Relaxed structures: R-3m Sb(0001) on P-4m2 Si3Ge(110) [diamond structure (100)]

9 cells of Sb(0001) on 5 of Si3Ge(110), with [10-10] along [1-1-1]; the film is strained by +3.4% and −0.5% in the plane and −2.0% along its normal. The learned potential PET-MAD placed the film on the substrate, for up to three pairs of terminations. DFT then relaxed up to 6 Å on each side of the interface, with the rest of the substrate held and the rest of the film rigid, and the same atoms of each slab alone.

The interface (Ge45H20Sb72Si135), relaxed in r2SCAN+rVV10:
272
Lattice="5.4703 5.496 0 -16.4109 10.9919 0 0 0 53.76" pbc="T T F"
H -0.571 2.248 7.08
H -7.76 6.045 7.086
H -2.289 6.045 7.086
H 3.181 6.045 7.086
H -11.511 7.744 7.08
H -6.041 7.744 7.08
H -0.571 7.744 7.08
H -13.23 11.541 7.086
H -7.76 11.541 7.086
H -11.511 13.24 7.08
Si -1.432 1.404 7.953
Si -6.902 6.9 7.953
Si -1.432 6.9 7.953
Si -12.373 12.396 7.953
Si -6.902 12.396 7.953
H -4.695 4.768 8.332
H 0.775 4.767 8.332
H -10.165 10.263 8.332
H -4.695 10.263 8.332
H -10.165 15.759 8.332
H -3.507 3.562 8.466
H 1.963 3.562 8.466
H -8.977 9.058 8.466
H -3.507 9.058 8.466
H -8.977 14.554 8.466
Ge -0.071 0.074 9.315
Ge -5.541 5.57 9.315
Ge -0.071 5.57 9.315
Ge -11.011 11.066 9.315
Ge -5.541 11.066 9.315
Si -2.695 2.713 9.373
Si -8.165 8.209 9.373
Si -2.695 8.209 9.373
Si -13.635 13.705 9.373
Si -8.165 13.705 9.373
Si 1.348 1.402 10.687
Si -1.345 4.102 10.687
Si -9.592 6.898 10.687
Si -4.122 6.898 10.687
Si 1.348 6.898 10.687
Si -12.285 9.598 10.687
Si -6.815 9.598 10.687
Si -1.345 9.598 10.687
Si -9.592 12.394 10.687
Si -12.285 15.094 10.687
Si 0.007 2.755 12.067
Ge -2.741 5.493 12.051
Ge 2.729 5.493 12.051
Si -10.934 8.251 12.067
Si -5.463 8.251 12.067
Si 0.007 8.251 12.067
Ge -13.682 10.989 12.051
Ge -8.211 10.989 12.051
Ge -2.741 10.989 12.051
Si -10.934 13.747 12.067
Si -1.372 1.408 13.422
Si -4.097 4.09 13.432
Si 1.374 4.09 13.432
Si -6.842 6.904 13.422
Si -1.372 6.904 13.422
Si -9.567 9.586 13.432
Si -4.097 9.586 13.432
Si -12.312 12.4 13.422
Si -6.842 12.4 13.422
Si -9.567 15.082 13.432
Ge 0 0 14.795
Si -2.735 2.748 14.795
Si 2.735 2.748 14.795
Ge -5.47 5.496 14.795
Ge 0 5.496 14.795
Si -8.205 8.244 14.795
Si -2.735 8.244 14.795
Ge -10.941 10.992 14.795
Ge -5.47 10.992 14.795
Si -8.205 13.74 14.795
Si 1.368 1.401 16.163
Si -1.368 4.095 16.163
Si -9.573 6.897 16.163
Si -4.103 6.897 16.163
Si 1.368 6.897 16.163
Si -12.308 9.591 16.163
Si -6.838 9.591 16.163
Si -1.368 9.591 16.163
Si -9.573 12.393 16.163
Si -12.308 15.087 16.163
Si 0 2.748 17.53
Ge -8.205 5.496 17.53
Ge -2.735 5.496 17.53
Ge 2.735 5.496 17.53
Si -10.941 8.244 17.53
Si -5.47 8.244 17.53
Si 0 8.244 17.53
Ge -13.676 10.992 17.53
Ge -8.205 10.992 17.53
Si -10.941 13.74 17.53
Si -1.368 1.401 18.898
Si -4.103 4.095 18.898
Si 1.368 4.095 18.898
Si -6.838 6.897 18.898
Si -1.368 6.897 18.898
Si -9.573 9.591 18.898
Si -4.103 9.591 18.898
Si -12.308 12.393 18.898
Si -6.838 12.393 18.898
Si -9.573 15.087 18.898
Ge 0 0 20.265
Si -2.735 2.748 20.265
Si 2.735 2.748 20.265
Ge -5.47 5.496 20.265
Ge 0 5.496 20.265
Si -8.205 8.244 20.265
Si -2.735 8.244 20.265
Ge -10.941 10.992 20.265
Ge -5.47 10.992 20.265
Si -8.205 13.74 20.265
Si 1.368 1.401 21.633
Si -1.368 4.095 21.633
Si -9.573 6.897 21.633
Si -4.103 6.897 21.633
Si 1.368 6.897 21.633
Si -12.308 9.591 21.633
Si -6.838 9.591 21.633
Si -1.368 9.591 21.633
Si -9.573 12.393 21.633
Si -12.308 15.087 21.633
Si 0 2.748 23.001
Ge -8.205 5.496 23.001
Ge -2.735 5.496 23.001
Ge 2.735 5.496 23.001
Si -10.941 8.244 23.001
Si -5.47 8.244 23.001
Si 0 8.244 23.001
Ge -13.676 10.992 23.001
Ge -8.205 10.992 23.001
Si -10.941 13.74 23.001
Si -1.368 1.401 24.368
Si -4.103 4.095 24.368
Si 1.368 4.095 24.368
Si -6.838 6.897 24.368
Si -1.368 6.897 24.368
Si -9.573 9.591 24.368
Si -4.103 9.591 24.368
Si -12.308 12.393 24.368
Si -6.838 12.393 24.368
Si -9.573 15.087 24.368
Ge 0 0 25.736
Si -2.735 2.748 25.736
Si 2.735 2.748 25.736
Ge -5.47 5.496 25.736
Ge 0 5.496 25.736
Si -8.205 8.244 25.736
Si -2.735 8.244 25.736
Ge -10.941 10.992 25.736
Ge -5.47 10.992 25.736
Si -8.205 13.74 25.736
Si 1.341 1.427 27.11
Si -1.366 4.099 27.145
Si 4.077 4.118 27.101
Si -9.602 6.923 27.105
Si -4.074 6.869 27.106
Si 1.371 6.89 27.134
Si -12.289 9.576 27.11
Si -6.86 9.617 27.106
Si -1.349 9.57 27.098
Si -9.545 12.361 27.107
Si -5.465 8.252 28.387
Ge -13.671 11 28.407
Ge -2.747 10.991 28.389
Si -10.942 13.729 28.384
Ge 2.736 5.493 28.543
Si 0.002 8.245 28.519
Si -0.005 2.754 28.553
Ge -2.725 5.495 28.556
Si -10.941 8.256 28.556
Ge -8.193 10.992 28.57
Si -6.855 6.915 29.702
Si -4.121 9.605 29.74
Si -12.292 12.39 29.748
Si -9.567 15.064 29.714
Si -1.415 1.441 29.946
Si -4.07 4.04 29.927
Si -1.324 6.886 29.938
Si 1.34 4.126 29.953
Si -9.572 9.593 29.979
Si -6.824 12.405 29.979
Ge -5.581 5.485 31.086
Ge -10.957 16.376 31.109
Si -8.102 8.198 31.215
Si -2.711 8.377 31.151
Ge -5.392 10.946 31.246
Ge -10.986 11.074 31.242
Si -13.553 13.76 31.174
Si -8.241 13.85 31.218
Si -2.812 2.684 31.416
Ge -0.028 5.483 31.409
Si -6.45 9.227 32.508
Si -12.691 10.01 32.513
Si -1.749 10.021 32.498
Si -11.919 14.737 32.527
Sb -4.566 7.344 32.639
Si -1.441 4.063 32.682
Sb -14.562 11.884 32.663
Sb -9.039 6.422 32.953
Sb -10.008 12.898 32.95
Sb 1.326 6.792 33.303
Sb -0.49 9.118 34.514
Sb 3.608 4.948 34.585
Sb -11.87 9.149 34.781
Sb -7.268 9.947 34.823
Sb -1.031 3.811 35.037
Sb 0.811 1.021 35.313
Sb -4.364 6.342 35.289
Sb -4.742 11.059 35.697
Sb -10.774 11.685 35.686
Sb -6.994 7.33 35.944
Sb -2.896 8.829 36.035
Sb -13.042 13.482 36.03
Sb -8.985 14.871 35.971
Sb -6.427 5.069 38.234
Sb -2.146 6.293 38.244
Sb 2.105 7.512 38.216
Sb -9.422 8.127 38.24
Sb -5.268 9.314 38.216
Sb -12.531 11.088 38.195
Sb -8.231 12.438 38.229
Sb -11.283 15.418 38.232
Sb 0.904 3.236 38.255
Sb -1.558 3.836 39.734
Sb 2.696 5.057 39.734
Sb -4.597 6.889 39.734
Sb -0.343 8.111 39.734
Sb -11.891 8.721 39.734
Sb -7.636 9.943 39.734
Sb -3.382 11.164 39.734
Sb -14.93 11.775 39.734
Sb -10.675 12.996 39.734
Sb -0.942 1.4 41.947
Sb -3.981 4.454 41.947
Sb 0.274 5.675 41.947
Sb -7.02 7.507 41.947
Sb -2.765 8.728 41.947
Sb -10.059 10.56 41.947
Sb -5.804 11.781 41.947
Sb -13.098 13.613 41.947
Sb -8.843 14.835 41.947
Sb 0.861 3.216 43.409
Sb -6.433 5.048 43.409
Sb -2.178 6.27 43.409
Sb 2.077 7.491 43.409
Sb -9.472 8.102 43.409
Sb -5.217 9.323 43.409
Sb -12.511 11.155 43.409
Sb -8.256 12.376 43.409
Sb -11.295 15.43 43.409
Sb -1.609 3.8 45.704
Sb 2.646 5.021 45.704
Sb -4.648 6.853 45.704
Sb -0.393 8.075 45.704
Sb -11.942 8.685 45.704
Sb -7.687 9.907 45.704
Sb -3.432 11.128 45.704
Sb -14.981 11.739 45.704
Sb -10.726 12.96 45.704
Sb -1.021 1.339 47.177
Sb -4.061 4.392 47.177
Sb 0.194 5.614 47.177
Sb -7.1 7.446 47.177
Sb -2.845 8.667 47.177
Sb -10.139 10.499 47.177
Sb -5.884 11.72 47.177
Sb -13.178 13.552 47.177
Sb -8.923 14.774 47.177

The strained slab of R-3m Sb(0001) alone (Sb72), relaxed in r2SCAN+rVV10:
72
Lattice="5.4703 5.496 0 -16.4109 10.9919 0 0 0 25.92" pbc="T T F"
Sb -1.637 3.849 6.609
Sb 2.618 5.071 6.608
Sb -4.676 6.903 6.608
Sb -0.421 8.124 6.61
Sb -11.969 8.734 6.608
Sb -7.714 9.955 6.608
Sb -3.46 11.177 6.608
Sb -15.008 11.787 6.609
Sb -10.753 13.009 6.609
Sb -1.036 1.405 8.104
Sb -4.075 4.458 8.105
Sb 0.18 5.679 8.105
Sb -7.114 7.511 8.104
Sb -2.86 8.733 8.105
Sb -10.153 10.564 8.104
Sb -5.898 11.785 8.104
Sb -13.192 13.618 8.104
Sb -8.937 14.838 8.104
Sb 0.745 3.195 10.374
Sb -6.548 5.027 10.374
Sb -2.294 6.249 10.374
Sb 1.961 7.47 10.374
Sb -9.587 8.081 10.373
Sb -5.333 9.302 10.374
Sb -12.626 11.134 10.373
Sb -8.372 12.355 10.374
Sb -11.411 15.409 10.374
Sb -1.698 3.8 11.856
Sb 2.556 5.021 11.856
Sb -4.737 6.853 11.856
Sb -0.483 8.074 11.856
Sb -12.031 8.685 11.856
Sb -7.776 9.906 11.856
Sb -3.522 11.128 11.856
Sb -15.07 11.738 11.856
Sb -10.815 12.96 11.856
Sb -1.082 1.364 14.069
Sb -4.121 4.417 14.069
Sb 0.134 5.638 14.069
Sb -7.16 7.47 14.069
Sb -2.905 8.692 14.069
Sb -10.199 10.524 14.069
Sb -5.944 11.745 14.069
Sb -13.238 13.577 14.069
Sb -8.983 14.798 14.069
Sb 0.721 3.18 15.531
Sb -6.573 5.012 15.531
Sb -2.318 6.233 15.531
Sb 1.937 7.455 15.531
Sb -9.612 8.065 15.531
Sb -5.357 9.286 15.531
Sb -12.651 11.118 15.531
Sb -8.396 12.34 15.531
Sb -11.435 15.393 15.531
Sb -1.749 3.764 17.826
Sb 2.506 4.985 17.826
Sb -4.788 6.817 17.826
Sb -0.533 8.038 17.826
Sb -12.082 8.649 17.826
Sb -7.827 9.87 17.826
Sb -3.572 11.092 17.826
Sb -15.121 11.702 17.826
Sb -10.866 12.924 17.826
Sb -1.161 1.303 19.299
Sb -4.201 4.356 19.299
Sb 0.054 5.577 19.299
Sb -7.24 7.409 19.299
Sb -2.985 8.63 19.299
Sb -10.279 10.463 19.299
Sb -6.024 11.684 19.299
Sb -13.318 13.516 19.299
Sb -9.063 14.737 19.299
